Relaxed surfaces of Fe3Si (Fm-3m)

Miller indices refer to the conventional cell with roughly a = 5.6 Å. A slab's termination, or an adsorbate's site, needn't be the most stable one. Unless it was free, the lattice is the bulk crystal's, which may come from another functional.

A (110) slab (15 Fe and 5 Si atoms, net moment 36.2 μB), relaxed in r2SCAN:
20
Lattice="3.975 0 0 0 5.6214 0 0 0 22.0899" pbc="T T F"
Fe 1.987 1.428 6.968
Fe 1.987 4.193 6.968
Fe 0 0 7.143
Si 0 2.811 7.075
Si 1.987 0 9.039
Fe 1.987 2.811 9.044
Fe 0 1.401 9.055
Fe 0 4.22 9.055
Fe 0 0 11.045
Fe 1.987 1.403 11.045
Si 0 2.811 11.045
Fe 1.987 4.219 11.045
Fe 0 1.401 13.035
Fe 1.987 2.811 13.046
Fe 0 4.22 13.035
Si 1.987 0 13.051
Fe 0 0 14.947
Si 0 2.811 15.014
Fe 1.987 1.428 15.122
Fe 1.987 4.193 15.122

A (110) slab with N added as an adsorbate (30 Fe, 1 N and 10 Si atoms, net moment 70.7 μB), relaxed in r2SCAN with the first 24 atoms held:
41
Lattice="3.975 5.6214 0 -3.975 5.6214 0 0 0 22.0899" pbc="T T F"
Fe -1.987 4.193 5.718
Fe 1.987 4.193 5.718
Fe -1.987 7.049 5.718
Fe 1.987 7.049 5.718
Si 0 2.811 5.825
Si 0 8.432 5.825
Fe 0 0 5.893
Fe 0 5.621 5.893
Fe 0 1.401 7.805
Fe -1.987 2.811 7.794
Fe 1.987 2.811 7.794
Fe 0 4.22 7.805
Si -1.987 5.621 7.789
Si 1.987 5.621 7.789
Fe 0 7.023 7.805
Fe 0 9.842 7.805
Fe 0 0 9.795
Si 0 2.811 9.795
Fe -1.987 4.219 9.795
Fe 1.987 4.219 9.795
Fe 0 5.621 9.795
Fe -1.987 7.024 9.795
Fe 1.987 7.024 9.795
Si 0 8.432 9.795
Si -1.99 5.621 11.706
Fe 0.024 1.378 11.825
Fe 1.986 2.845 11.775
Fe -0.027 4.245 11.825
Si 1.987 5.621 11.762
Fe -0.027 6.998 11.825
Fe 1.986 8.398 11.775
Fe 0.024 9.865 11.825
Si -0.004 2.811 13.776
Fe 1.984 4.283 13.79
Fe -3.85 5.621 13.816
Fe -0.133 5.621 13.816
Fe 1.984 6.96 13.79
Si -0.004 8.432 13.776
Fe -1.991 3.949 13.922
Fe -1.991 7.294 13.922
N -1.992 5.621 14.58

A (110) slab with O added as an adsorbate (30 Fe, 1 O and 10 Si atoms, net moment 71.7 μB), relaxed in r2SCAN with the first 24 atoms held:
41
Lattice="3.975 5.6214 0 -3.975 5.6214 0 0 0 22.0899" pbc="T T F"
Fe -1.987 4.193 5.718
Fe 1.987 4.193 5.718
Fe -1.987 7.049 5.718
Fe 1.987 7.049 5.718
Si 0 2.811 5.825
Si 0 8.432 5.825
Fe 0 0 5.893
Fe 0 5.621 5.893
Fe 0 1.401 7.805
Fe -1.987 2.811 7.794
Fe 1.987 2.811 7.794
Fe 0 4.22 7.805
Si -1.987 5.621 7.789
Si 1.987 5.621 7.789
Fe 0 7.023 7.805
Fe 0 9.842 7.805
Fe 0 0 9.795
Si 0 2.811 9.795
Fe -1.987 4.219 9.795
Fe 1.987 4.219 9.795
Fe 0 5.621 9.795
Fe -1.987 7.024 9.795
Fe 1.987 7.024 9.795
Si 0 8.432 9.795
Si 1.987 5.621 11.745
Fe 0.009 1.378 11.813
Fe 1.987 2.826 11.776
Fe -0.009 4.244 11.813
Si -1.987 5.621 11.754
Fe -0.009 6.999 11.813
Fe 1.987 8.417 11.776
Fe 0.009 9.865 11.813
Si 0 2.81 13.752
Fe 1.987 4.267 13.785
Fe -3.875 5.621 13.803
Fe -0.099 5.621 13.803
Fe 1.987 6.976 13.785
Si 0 8.432 13.752
Fe -1.987 4.025 13.889
Fe -1.987 7.217 13.888
O -1.987 5.621 14.874

A (110) slab with O added as an adsorbate (30 Fe, 1 O and 10 Si atoms, net moment 72.3 μB), relaxed in r2SCAN with the first 24 atoms held:
41
Lattice="3.975 5.6214 0 -3.975 5.6214 0 0 0 22.0899" pbc="T T F"
Fe -1.987 4.193 5.718
Fe 1.987 4.193 5.718
Fe -1.987 7.049 5.718
Fe 1.987 7.049 5.718
Si 0 2.811 5.825
Si 0 8.432 5.825
Fe 0 0 5.893
Fe 0 5.621 5.893
Fe 0 1.401 7.805
Fe -1.987 2.811 7.794
Fe 1.987 2.811 7.794
Fe 0 4.22 7.805
Si -1.987 5.621 7.789
Si 1.987 5.621 7.789
Fe 0 7.023 7.805
Fe 0 9.842 7.805
Fe 0 0 9.795
Si 0 2.811 9.795
Fe -1.987 4.219 9.795
Fe 1.987 4.219 9.795
Fe 0 5.621 9.795
Fe -1.987 7.024 9.795
Fe 1.987 7.024 9.795
Si 0 8.432 9.795
Fe -0.018 1.378 11.801
Fe -2.001 2.831 11.801
Fe 1.974 2.791 11.801
Fe 0.001 4.228 11.774
Si -2 5.621 11.771
Si 1.985 5.621 11.825
Fe 0.001 7.014 11.774
Fe -0.018 9.865 11.801
Si -0.051 2.831 13.709
Fe 0.025 5.621 13.676
Si -0.051 8.412 13.709
Fe 3.808 5.621 13.787
Fe 1.938 4.138 13.858
Fe -2.041 4.199 13.925
Fe -2.041 7.044 13.925
Fe 1.938 7.104 13.858
O -2.623 5.621 14.99

A (110) slab (30 Fe and 10 Si atoms, net moment 72.7 μB), relaxed in r2SCAN with the first 24 atoms held:
40
Lattice="3.975 5.6214 0 -3.975 5.6214 0 0 0 22.0899" pbc="T T F"
Fe -1.987 4.193 5.718
Fe 1.987 4.193 5.718
Fe -1.987 7.049 5.718
Fe 1.987 7.049 5.718
Si 0 2.811 5.825
Si 0 8.432 5.825
Fe 0 0 5.893
Fe 0 5.621 5.893
Fe 0 1.401 7.805
Fe -1.987 2.811 7.794
Fe 1.987 2.811 7.794
Fe 0 4.22 7.805
Si -1.987 5.621 7.789
Si 1.987 5.621 7.789
Fe 0 7.023 7.805
Fe 0 9.842 7.805
Fe 0 0 9.795
Si 0 2.811 9.795
Fe -1.987 4.219 9.795
Fe 1.987 4.219 9.795
Fe 0 5.621 9.795
Fe -1.987 7.024 9.795
Fe 1.987 7.024 9.795
Si 0 8.432 9.795
Fe -0.001 1.401 11.787
Fe -1.987 2.812 11.797
Fe 0.001 4.22 11.787
Si -1.987 5.621 11.801
Si 1.987 5.621 11.8
Fe 0.001 7.023 11.787
Fe -1.987 8.431 11.797
Fe -0.001 9.842 11.787
Fe 0 0 13.7
Fe 0 5.621 13.7
Si 0 2.81 13.767
Si 0 8.432 13.767
Fe -1.987 4.193 13.874
Fe 1.987 4.195 13.87
Fe -1.987 7.049 13.874
Fe 1.987 7.047 13.87
